Relaxed structures from a DFT study of Mo at the Σ7 (321)[-111] symmetric tilt grain boundary in fcc Rh

They can include metastable forms and reference structures, such as a clean host or a free molecule. Learned potentials proposed many of the starting structures, and made any amorphous part.

A slab (MoRh143, net moment 11.6 μB), relaxed in r2SCAN with the first 24 atoms held:
144
Lattice="8.7772 -4.1051 0 2.1943 8.2103 0 0 0 36.84" pbc="T T F"
Rh 3.808 -0.15 16.514
Rh 1.614 3.955 16.514
Rh 8.196 3.955 16.514
Rh 6.025 -1.67 17.04
Rh 3.83 2.435 17.04
Rh 10.413 2.435 17.04
Rh 8.342 -2.913 17.57
Rh 6.148 1.192 17.57
Rh 3.953 5.297 17.57
Rh 1.571 -0.426 17.893
Rh 8.153 -0.427 17.893
Rh 5.959 3.678 17.893
Rh 4.862 -0.426 18.942
Rh 2.667 3.678 18.942
Rh 9.25 3.678 18.942
Rh 2.856 1.192 19.265
Rh 9.439 1.192 19.265
Rh 7.245 5.297 19.265
Rh 9.316 -1.67 19.795
Rh 7.122 2.435 19.795
Rh 4.927 6.54 19.795
Rh 0.517 -0.15 20.321
Rh 7.099 -0.15 20.321
Rh 4.905 3.955 20.321
Rh 1.697 0.467 6.493
Rh 8.28 0.467 6.493
Rh 6.085 4.572 6.493
Rh 3.847 -1.025 6.951
Rh 1.652 3.08 6.951
Rh 8.235 3.08 6.951
Rh 6.038 -2.503 7.415
Rh 3.843 1.602 7.415
Rh 1.649 5.707 7.415
Rh 6.042 0.14 7.868
Rh 3.848 4.245 7.869
Rh 10.431 4.245 7.868
Rh 8.214 -1.349 8.345
Rh 6.02 2.756 8.345
Rh 3.825 6.862 8.345
Rh 1.636 1.313 8.911
Rh 8.219 1.313 8.911
Rh 6.024 5.418 8.911
Rh 3.849 -0.137 9.418
Rh 1.655 3.968 9.418
Rh 8.238 3.968 9.418
Rh 6.048 -1.598 9.922
Rh 3.853 2.508 9.922
Rh 10.436 2.507 9.922
Rh 8.238 -3.061 10.416
Rh 6.043 1.044 10.416
Rh 3.849 5.149 10.416
Rh 1.642 -0.428 10.939
Rh 8.225 -0.428 10.938
Rh 6.031 3.677 10.938
Rh 1.642 2.211 11.424
Rh 8.225 2.211 11.424
Rh 6.031 6.316 11.424
Rh 3.842 0.739 11.919
Rh 1.648 4.844 11.919
Rh 8.231 4.844 11.919
Rh 6.029 -0.746 12.453
Rh 3.834 3.359 12.454
Rh 10.417 3.359 12.454
Rh 8.234 -2.212 12.944
Rh 6.04 1.893 12.944
Rh 3.846 5.998 12.944
Rh 1.652 0.436 13.453
Rh 8.235 0.436 13.453
Rh 6.04 4.541 13.453
Rh 3.846 -1.023 13.973
Rh 1.652 3.082 13.973
Rh 8.235 3.082 13.972
Rh 6.037 -2.489 14.482
Rh 3.843 1.616 14.483
Rh 1.649 5.722 14.482
Rh 6.024 0.14 15.004
Rh 3.83 4.246 15.003
Rh 10.412 4.246 15.004
Rh 8.221 -1.332 15.466
Rh 6.027 2.773 15.466
Rh 3.832 6.878 15.466
Rh 1.653 1.333 15.987
Rh 8.236 1.333 15.987
Rh 6.041 5.438 15.987
Rh 7.139 -2.774 20.848
Rh 4.944 1.335 20.845
Rh 2.75 5.438 20.846
Rh 4.93 -1.333 21.368
Rh 2.735 2.775 21.37
Rh 9.316 2.773 21.368
Rh 2.738 0.142 21.836
Rh 9.316 0.142 21.834
Rh 7.12 4.246 21.832
Rh 7.134 1.617 22.349
Rh 0.553 1.617 22.354
Rh 4.939 5.72 22.355
Rh 2.75 7.194 22.847
Rh 7.139 -1.025 22.859
Rh 4.94 3.083 22.866
Rh 4.945 0.436 23.382
Rh 2.747 4.541 23.386
Rh 9.332 4.538 23.385
Rh 4.942 -2.211 23.893
Rh 2.747 1.878 23.883
Rh 9.331 1.891 23.894
Rh 2.737 -0.748 24.388
Rh 9.324 -0.742 24.384
Rh 7.125 3.357 24.385
Rh 0.552 0.737 24.923
Rh 7.122 0.737 24.901
Rh 4.936 4.842 24.916
Rh 7.132 -1.893 25.41
Rh 4.932 2.215 25.418
Rh 2.742 6.312 25.415
Rh 4.944 -0.418 25.893
Rh 2.739 3.693 25.911
Rh 9.323 3.673 25.895
Rh 2.749 1.039 26.424
Rh 9.358 1.051 26.435
Rh 7.136 5.146 26.418
Rh 9.339 -1.578 26.907
Rh 7.165 2.498 26.914
Rh 4.931 6.598 26.92
Rh 0.557 -0.166 27.43
Rh 7.141 -0.138 27.418
Rh 4.918 3.979 27.424
Rh 7.121 -2.793 27.921
Rh 4.93 1.313 27.924
Mo 2.754 5.439 28.026
Rh 4.92 -1.349 28.472
Rh 2.723 2.772 28.464
Rh 9.331 2.755 28.485
Rh 9.336 0.14 28.945
Rh 2.746 0.123 28.983
Rh 7.125 4.251 28.966
Rh 0.545 1.615 29.405
Rh 7.135 1.605 29.412
Rh 4.936 5.716 29.446
Rh 7.097 -1.039 29.895
Rh 4.944 3.081 29.884
Rh 2.759 7.199 29.908
Rh 4.981 0.465 30.338
Rh 9.344 4.59 30.339
Rh 2.796 4.54 30.364

A slab (MoRh143, net moment 12 μB), relaxed in r2SCAN with the first 24 atoms held:
144
Lattice="8.7772 -4.1051 0 2.1943 8.2103 0 0 0 36.84" pbc="T T F"
Rh 3.808 -0.15 16.514
Rh 1.614 3.955 16.514
Rh 8.196 3.955 16.514
Rh 6.025 -1.67 17.04
Rh 3.83 2.435 17.04
Rh 10.413 2.435 17.04
Rh 8.342 -2.913 17.57
Rh 6.148 1.192 17.57
Rh 3.953 5.297 17.57
Rh 1.571 -0.426 17.893
Rh 8.153 -0.427 17.893
Rh 5.959 3.678 17.893
Rh 4.862 -0.426 18.942
Rh 2.667 3.678 18.942
Rh 9.25 3.678 18.942
Rh 2.856 1.192 19.265
Rh 9.439 1.192 19.265
Rh 7.245 5.297 19.265
Rh 9.316 -1.67 19.795
Rh 7.122 2.435 19.795
Rh 4.927 6.54 19.795
Rh 0.517 -0.15 20.321
Rh 7.099 -0.15 20.321
Rh 4.905 3.955 20.321
Rh 1.697 0.467 6.492
Rh 8.279 0.467 6.492
Rh 6.085 4.572 6.492
Rh 3.846 -1.026 6.951
Rh 1.652 3.08 6.951
Rh 8.235 3.08 6.951
Rh 6.037 -2.503 7.415
Rh 3.843 1.602 7.415
Rh 1.649 5.708 7.415
Rh 6.042 0.14 7.868
Rh 3.848 4.245 7.869
Rh 10.431 4.245 7.869
Rh 8.214 -1.349 8.345
Rh 6.02 2.757 8.345
Rh 3.826 6.862 8.345
Rh 1.636 1.313 8.911
Rh 8.219 1.313 8.911
Rh 6.024 5.418 8.911
Rh 3.849 -0.137 9.418
Rh 1.655 3.968 9.418
Rh 8.238 3.968 9.418
Rh 6.048 -1.598 9.922
Rh 3.853 2.507 9.922
Rh 10.436 2.507 9.922
Rh 8.238 -3.061 10.416
Rh 6.043 1.044 10.416
Rh 3.849 5.149 10.416
Rh 1.642 -0.428 10.939
Rh 8.225 -0.428 10.938
Rh 6.031 3.677 10.939
Rh 1.642 2.211 11.424
Rh 8.225 2.211 11.424
Rh 6.031 6.316 11.424
Rh 3.842 0.738 11.92
Rh 1.648 4.843 11.919
Rh 8.231 4.844 11.919
Rh 6.029 -0.746 12.454
Rh 3.835 3.359 12.453
Rh 10.417 3.359 12.454
Rh 8.234 -2.213 12.944
Rh 6.04 1.893 12.945
Rh 3.846 5.998 12.944
Rh 1.652 0.436 13.453
Rh 8.235 0.436 13.453
Rh 6.04 4.541 13.453
Rh 3.846 -1.023 13.973
Rh 1.652 3.082 13.972
Rh 8.235 3.082 13.972
Rh 6.037 -2.489 14.482
Rh 3.843 1.616 14.482
Rh 1.649 5.721 14.482
Rh 6.024 0.14 15.004
Rh 3.83 4.245 15.004
Rh 10.412 4.245 15.004
Rh 8.221 -1.332 15.466
Rh 6.027 2.773 15.466
Rh 3.832 6.878 15.466
Rh 1.653 1.333 15.987
Rh 8.236 1.332 15.986
Rh 6.041 5.438 15.988
Rh 7.138 -2.77 20.845
Rh 4.942 1.332 20.848
Rh 2.751 5.436 20.848
Rh 4.932 -1.331 21.371
Rh 2.736 2.772 21.37
Rh 9.327 2.774 21.37
Rh 2.733 0.142 21.828
Rh 9.314 0.139 21.834
Rh 7.121 4.247 21.831
Rh 7.139 1.625 22.33
Rh 0.549 1.616 22.355
Rh 4.942 5.72 22.352
Rh 7.137 -1.021 22.868
Rh 4.945 3.08 22.866
Rh 2.749 7.186 22.861
Rh 4.943 0.434 23.386
Rh 2.747 4.541 23.388
Rh 9.33 4.526 23.372
Rh 4.947 -2.211 23.891
Rh 2.75 1.892 23.897
Rh 9.33 1.89 23.898
Rh 2.729 -0.748 24.37
Rh 9.32 -0.748 24.38
Rh 7.13 3.36 24.384
Rh 0.55 0.74 24.919
Rh 7.135 0.736 24.924
Rh 4.943 4.845 24.92
Rh 7.129 -1.884 25.418
Rh 4.935 2.21 25.412
Rh 2.754 6.328 25.407
Rh 4.962 -0.423 25.911
Rh 2.737 3.675 25.902
Rh 9.322 3.676 25.906
Rh 2.772 1.034 26.421
Rh 9.31 1.029 26.43
Rh 7.141 5.17 26.414
Rh 9.317 -1.59 26.916
Rh 7.145 2.493 26.919
Rh 4.95 6.615 26.917
Rh 0.559 -0.136 27.419
Rh 4.946 3.969 27.42
Mo 7.149 -0.129 27.476
Rh 7.115 -2.772 27.923
Rh 4.953 1.302 27.929
Rh 2.732 5.413 27.925
Rh 4.925 -1.335 28.476
Rh 9.313 2.731 28.509
Rh 2.71 2.767 28.499
Rh 2.747 0.147 28.962
Rh 9.335 0.132 28.957
Rh 7.137 4.254 28.953
Rh 0.544 1.611 29.428
Rh 7.142 1.587 29.432
Rh 4.93 5.698 29.432
Rh 7.135 -1.024 29.887
Rh 4.944 3.084 29.884
Rh 2.752 7.183 29.882
Rh 4.983 0.471 30.349
Rh 9.376 4.54 30.331
Rh 2.828 4.574 30.364

A slab (MoRh143, net moment 10.2 μB), relaxed in r2SCAN with the first 24 atoms held:
144
Lattice="8.7772 -4.1051 0 2.1943 8.2103 0 0 0 36.84" pbc="T T F"
Rh 3.808 -0.15 16.514
Rh 1.614 3.955 16.514
Rh 8.196 3.955 16.514
Rh 6.025 -1.67 17.04
Rh 3.83 2.435 17.04
Rh 10.413 2.435 17.04
Rh 8.342 -2.913 17.57
Rh 6.148 1.192 17.57
Rh 3.953 5.297 17.57
Rh 1.571 -0.426 17.893
Rh 8.153 -0.427 17.893
Rh 5.959 3.678 17.893
Rh 4.862 -0.426 18.942
Rh 2.667 3.678 18.942
Rh 9.25 3.678 18.942
Rh 2.856 1.192 19.265
Rh 9.439 1.192 19.265
Rh 7.245 5.297 19.265
Rh 9.316 -1.67 19.795
Rh 7.122 2.435 19.795
Rh 4.927 6.54 19.795
Rh 0.517 -0.15 20.321
Rh 7.099 -0.15 20.321
Rh 4.905 3.955 20.321
Rh 1.696 0.467 6.492
Rh 8.279 0.467 6.492
Rh 6.085 4.572 6.492
Rh 3.846 -1.025 6.951
Rh 1.652 3.08 6.951
Rh 8.235 3.08 6.951
Rh 6.037 -2.503 7.415
Rh 3.843 1.602 7.415
Rh 1.649 5.708 7.415
Rh 6.042 0.14 7.868
Rh 3.848 4.245 7.868
Rh 10.431 4.245 7.868
Rh 8.214 -1.349 8.345
Rh 6.019 2.756 8.345
Rh 3.825 6.862 8.345
Rh 1.635 1.313 8.911
Rh 8.218 1.313 8.911
Rh 6.024 5.418 8.911
Rh 3.849 -0.137 9.418
Rh 1.655 3.968 9.418
Rh 8.237 3.968 9.418
Rh 6.047 -1.598 9.921
Rh 3.853 2.507 9.921
Rh 10.436 2.507 9.921
Rh 8.237 -3.061 10.416
Rh 6.043 1.044 10.416
Rh 3.849 5.149 10.416
Rh 1.642 -0.428 10.938
Rh 8.225 -0.428 10.938
Rh 6.03 3.677 10.938
Rh 1.642 2.211 11.424
Rh 8.225 2.211 11.424
Rh 6.03 6.316 11.424
Rh 3.842 0.739 11.919
Rh 1.647 4.844 11.919
Rh 8.23 4.844 11.919
Rh 6.029 -0.746 12.453
Rh 3.834 3.359 12.453
Rh 10.417 3.359 12.453
Rh 8.234 -2.212 12.944
Rh 6.04 1.893 12.944
Rh 3.846 5.998 12.944
Rh 1.652 0.436 13.453
Rh 8.235 0.436 13.453
Rh 6.04 4.541 13.453
Rh 3.846 -1.023 13.972
Rh 1.652 3.082 13.972
Rh 8.234 3.082 13.973
Rh 6.037 -2.489 14.482
Rh 3.843 1.616 14.482
Rh 1.649 5.722 14.482
Rh 6.024 0.14 15.004
Rh 3.829 4.245 15.004
Rh 10.412 4.245 15.004
Rh 8.221 -1.332 15.466
Rh 6.026 2.773 15.466
Rh 3.832 6.878 15.466
Rh 1.653 1.332 15.986
Rh 8.236 1.332 15.987
Rh 6.041 5.438 15.987
Rh 7.139 -2.774 20.847
Rh 2.749 5.439 20.843
Rh 4.943 1.332 20.851
Rh 4.929 -1.333 21.368
Rh 2.736 2.77 21.371
Rh 9.318 2.77 21.37
Rh 2.731 0.139 21.834
Rh 9.315 0.138 21.832
Rh 7.121 4.242 21.83
Rh 0.554 1.615 22.356
Rh 7.134 1.614 22.353
Rh 4.944 5.72 22.357
Rh 7.139 -1.025 22.859
Rh 4.941 3.081 22.868
Rh 2.748 7.183 22.864
Rh 4.941 0.434 23.386
Rh 2.751 4.547 23.364
Rh 9.333 4.535 23.38
Rh 4.943 -2.216 23.89
Rh 2.749 1.896 23.9
Rh 9.334 1.887 23.894
Rh 2.734 -0.763 24.373
Rh 9.325 -0.748 24.388
Rh 7.125 3.355 24.384
Rh 0.552 0.733 24.917
Rh 7.133 0.732 24.92
Rh 4.938 4.835 24.924
Rh 7.117 -1.902 25.395
Rh 4.936 2.204 25.416
Rh 2.741 6.309 25.423
Rh 4.931 -0.431 25.9
Rh 2.742 3.665 25.932
Rh 9.326 3.674 25.898
Rh 2.752 1.05 26.423
Rh 9.334 1.038 26.422
Rh 7.15 5.157 26.416
Rh 9.353 -1.601 26.92
Rh 7.144 2.503 26.915
Rh 4.95 6.61 26.921
Rh 7.153 -0.154 27.414
Rh 0.561 -0.121 27.424
Rh 4.937 3.96 27.421
Rh 7.126 -2.795 27.923
Rh 4.916 1.312 27.927
Rh 2.728 5.404 27.945
Rh 4.915 -1.353 28.488
Mo 2.747 2.768 28.543
Rh 9.305 2.754 28.49
Rh 9.324 0.126 28.943
Rh 2.744 0.171 28.969
Rh 7.146 4.244 28.952
Rh 0.603 1.617 29.432
Rh 7.112 1.608 29.422
Rh 4.926 5.67 29.441
Rh 7.131 -1.031 29.88
Rh 4.93 3.057 29.9
Rh 2.747 7.206 29.875
Rh 4.978 0.457 30.346
Rh 9.352 4.574 30.34
Rh 2.791 4.498 30.352

A slab (MoRh143, net moment 1.1 μB), relaxed in r2SCAN with the first 24 atoms held:
144
Lattice="8.7772 -4.1051 0 2.1943 8.2103 0 0 0 36.84" pbc="T T F"
Rh 3.808 -0.15 16.514
Rh 1.614 3.955 16.514
Rh 8.196 3.955 16.514
Rh 6.025 -1.67 17.04
Rh 3.83 2.435 17.04
Rh 10.413 2.435 17.04
Rh 8.342 -2.913 17.57
Rh 6.148 1.192 17.57
Rh 3.953 5.297 17.57
Rh 1.571 -0.426 17.893
Rh 8.153 -0.427 17.893
Rh 5.959 3.678 17.893
Rh 4.862 -0.426 18.942
Rh 2.667 3.678 18.942
Rh 9.25 3.678 18.942
Rh 2.856 1.192 19.265
Rh 9.439 1.192 19.265
Rh 7.245 5.297 19.265
Rh 9.316 -1.67 19.795
Rh 7.122 2.435 19.795
Rh 4.927 6.54 19.795
Rh 0.517 -0.15 20.321
Rh 7.099 -0.15 20.321
Rh 4.905 3.955 20.321
Rh 1.697 0.467 6.493
Rh 8.28 0.467 6.493
Rh 6.085 4.572 6.493
Rh 3.847 -1.025 6.951
Rh 1.652 3.08 6.951
Rh 8.235 3.08 6.951
Rh 6.038 -2.503 7.415
Rh 3.843 1.602 7.415
Rh 1.649 5.707 7.415
Rh 6.042 0.14 7.868
Rh 3.848 4.245 7.869
Rh 10.431 4.245 7.868
Rh 8.214 -1.349 8.345
Rh 6.02 2.756 8.345
Rh 3.825 6.862 8.345
Rh 1.636 1.313 8.911
Rh 8.219 1.313 8.911
Rh 6.024 5.418 8.911
Rh 3.849 -0.137 9.418
Rh 1.655 3.968 9.418
Rh 8.238 3.968 9.418
Rh 6.048 -1.598 9.922
Rh 3.853 2.508 9.922
Rh 10.436 2.507 9.922
Rh 8.238 -3.061 10.416
Rh 6.043 1.044 10.416
Rh 3.849 5.149 10.416
Rh 1.642 -0.428 10.939
Rh 8.225 -0.428 10.938
Rh 6.031 3.677 10.938
Rh 1.642 2.211 11.424
Rh 8.225 2.211 11.424
Rh 6.031 6.316 11.424
Rh 3.842 0.739 11.919
Rh 1.648 4.844 11.919
Rh 8.231 4.844 11.919
Rh 6.029 -0.746 12.453
Rh 3.834 3.359 12.454
Rh 10.417 3.359 12.454
Rh 8.234 -2.212 12.944
Rh 6.04 1.893 12.944
Rh 3.846 5.998 12.944
Rh 1.652 0.436 13.453
Rh 8.235 0.436 13.453
Rh 6.04 4.541 13.453
Rh 3.846 -1.023 13.973
Rh 1.652 3.082 13.973
Rh 8.235 3.082 13.972
Rh 6.037 -2.489 14.482
Rh 3.843 1.616 14.483
Rh 1.649 5.722 14.482
Rh 6.024 0.14 15.004
Rh 3.83 4.246 15.003
Rh 10.412 4.246 15.004
Rh 8.221 -1.332 15.466
Rh 6.027 2.773 15.466
Rh 3.832 6.878 15.466
Rh 1.653 1.333 15.987
Rh 8.236 1.333 15.987
Rh 6.041 5.438 15.987
Rh 7.139 -2.774 20.848
Rh 4.944 1.335 20.845
Rh 2.75 5.438 20.846
Rh 4.93 -1.333 21.368
Rh 2.735 2.775 21.37
Rh 9.316 2.773 21.368
Rh 2.738 0.142 21.836
Rh 9.316 0.142 21.834
Rh 7.12 4.246 21.832
Rh 7.134 1.617 22.349
Rh 0.553 1.617 22.354
Rh 4.939 5.72 22.355
Rh 2.75 7.194 22.847
Rh 7.139 -1.025 22.859
Rh 4.94 3.083 22.866
Rh 4.945 0.436 23.382
Rh 2.747 4.541 23.386
Rh 9.332 4.538 23.385
Rh 4.942 -2.211 23.893
Rh 2.747 1.878 23.883
Rh 9.331 1.891 23.894
Rh 2.737 -0.748 24.388
Rh 9.324 -0.742 24.384
Rh 7.125 3.357 24.385
Rh 0.552 0.737 24.923
Rh 7.122 0.737 24.901
Rh 4.936 4.842 24.916
Rh 7.132 -1.893 25.41
Rh 4.932 2.215 25.418
Rh 2.742 6.312 25.415
Rh 4.944 -0.418 25.893
Rh 2.739 3.693 25.911
Rh 9.323 3.673 25.895
Rh 2.749 1.039 26.424
Rh 9.358 1.051 26.435
Rh 7.136 5.146 26.418
Rh 9.339 -1.578 26.907
Rh 7.165 2.498 26.914
Rh 4.931 6.598 26.92
Rh 0.557 -0.166 27.43
Rh 7.141 -0.138 27.418
Rh 4.918 3.979 27.424
Rh 7.121 -2.793 27.921
Rh 4.93 1.313 27.924
Mo 2.754 5.439 28.026
Rh 4.92 -1.349 28.472
Rh 2.723 2.772 28.464
Rh 9.331 2.755 28.485
Rh 9.336 0.14 28.945
Rh 2.746 0.123 28.983
Rh 7.125 4.251 28.966
Rh 0.545 1.615 29.405
Rh 7.135 1.605 29.412
Rh 4.936 5.716 29.446
Rh 7.097 -1.039 29.895
Rh 4.944 3.081 29.884
Rh 2.759 7.199 29.908
Rh 4.981 0.465 30.338
Rh 9.344 4.59 30.339
Rh 2.796 4.54 30.364

A slab (MoRh143, net moment 0.7 μB), relaxed in r2SCAN with the first 24 atoms held:
144
Lattice="8.7772 -4.1051 0 2.1943 8.2103 0 0 0 36.84" pbc="T T F"
Rh 3.808 -0.15 16.514
Rh 1.614 3.955 16.514
Rh 8.196 3.955 16.514
Rh 6.025 -1.67 17.04
Rh 3.83 2.435 17.04
Rh 10.413 2.435 17.04
Rh 8.342 -2.913 17.57
Rh 6.148 1.192 17.57
Rh 3.953 5.297 17.57
Rh 1.571 -0.426 17.893
Rh 8.153 -0.427 17.893
Rh 5.959 3.678 17.893
Rh 4.862 -0.426 18.942
Rh 2.667 3.678 18.942
Rh 9.25 3.678 18.942
Rh 2.856 1.192 19.265
Rh 9.439 1.192 19.265
Rh 7.245 5.297 19.265
Rh 9.316 -1.67 19.795
Rh 7.122 2.435 19.795
Rh 4.927 6.54 19.795
Rh 0.517 -0.15 20.321
Rh 7.099 -0.15 20.321
Rh 4.905 3.955 20.321
Rh 1.697 0.467 6.492
Rh 8.279 0.467 6.492
Rh 6.085 4.572 6.492
Rh 3.846 -1.026 6.951
Rh 1.652 3.08 6.951
Rh 8.235 3.08 6.951
Rh 6.037 -2.503 7.415
Rh 3.843 1.602 7.415
Rh 1.649 5.708 7.415
Rh 6.042 0.14 7.868
Rh 3.848 4.245 7.869
Rh 10.431 4.245 7.869
Rh 8.214 -1.349 8.345
Rh 6.02 2.757 8.345
Rh 3.826 6.862 8.345
Rh 1.636 1.313 8.911
Rh 8.219 1.313 8.911
Rh 6.024 5.418 8.911
Rh 3.849 -0.137 9.418
Rh 1.655 3.968 9.418
Rh 8.238 3.968 9.418
Rh 6.048 -1.598 9.922
Rh 3.853 2.507 9.922
Rh 10.436 2.507 9.922
Rh 8.238 -3.061 10.416
Rh 6.043 1.044 10.416
Rh 3.849 5.149 10.416
Rh 1.642 -0.428 10.939
Rh 8.225 -0.428 10.938
Rh 6.031 3.677 10.939
Rh 1.642 2.211 11.424
Rh 8.225 2.211 11.424
Rh 6.031 6.316 11.424
Rh 3.842 0.738 11.92
Rh 1.648 4.843 11.919
Rh 8.231 4.844 11.919
Rh 6.029 -0.746 12.454
Rh 3.835 3.359 12.453
Rh 10.417 3.359 12.454
Rh 8.234 -2.213 12.944
Rh 6.04 1.893 12.945
Rh 3.846 5.998 12.944
Rh 1.652 0.436 13.453
Rh 8.235 0.436 13.453
Rh 6.04 4.541 13.453
Rh 3.846 -1.023 13.973
Rh 1.652 3.082 13.972
Rh 8.235 3.082 13.972
Rh 6.037 -2.489 14.482
Rh 3.843 1.616 14.482
Rh 1.649 5.721 14.482
Rh 6.024 0.14 15.004
Rh 3.83 4.245 15.004
Rh 10.412 4.245 15.004
Rh 8.221 -1.332 15.466
Rh 6.027 2.773 15.466
Rh 3.832 6.878 15.466
Rh 1.653 1.333 15.987
Rh 8.236 1.332 15.986
Rh 6.041 5.438 15.988
Rh 7.138 -2.77 20.845
Rh 4.942 1.332 20.848
Rh 2.751 5.436 20.848
Rh 4.932 -1.331 21.371
Rh 2.736 2.772 21.37
Rh 9.327 2.774 21.37
Rh 2.733 0.142 21.828
Rh 9.314 0.139 21.834
Rh 7.121 4.247 21.831
Rh 7.139 1.625 22.33
Rh 0.549 1.616 22.355
Rh 4.942 5.72 22.352
Rh 7.137 -1.021 22.868
Rh 4.945 3.08 22.866
Rh 2.749 7.186 22.861
Rh 4.943 0.434 23.386
Rh 2.747 4.541 23.388
Rh 9.33 4.526 23.372
Rh 4.947 -2.211 23.891
Rh 2.75 1.892 23.897
Rh 9.33 1.89 23.898
Rh 2.729 -0.748 24.37
Rh 9.32 -0.748 24.38
Rh 7.13 3.36 24.384
Rh 0.55 0.74 24.919
Rh 7.135 0.736 24.924
Rh 4.943 4.845 24.92
Rh 7.129 -1.884 25.418
Rh 4.935 2.21 25.412
Rh 2.754 6.328 25.407
Rh 4.962 -0.423 25.911
Rh 2.737 3.675 25.902
Rh 9.322 3.676 25.906
Rh 2.772 1.034 26.421
Rh 9.31 1.029 26.43
Rh 7.141 5.17 26.414
Rh 9.317 -1.59 26.916
Rh 7.145 2.493 26.919
Rh 4.95 6.615 26.917
Rh 0.559 -0.136 27.419
Rh 4.946 3.969 27.42
Mo 7.149 -0.129 27.476
Rh 7.115 -2.772 27.923
Rh 4.953 1.302 27.929
Rh 2.732 5.413 27.925
Rh 4.925 -1.335 28.476
Rh 9.313 2.731 28.509
Rh 2.71 2.767 28.499
Rh 2.747 0.147 28.962
Rh 9.335 0.132 28.957
Rh 7.137 4.254 28.953
Rh 0.544 1.611 29.428
Rh 7.142 1.587 29.432
Rh 4.93 5.698 29.432
Rh 7.135 -1.024 29.887
Rh 4.944 3.084 29.884
Rh 2.752 7.183 29.882
Rh 4.983 0.471 30.349
Rh 9.376 4.54 30.331
Rh 2.828 4.574 30.364
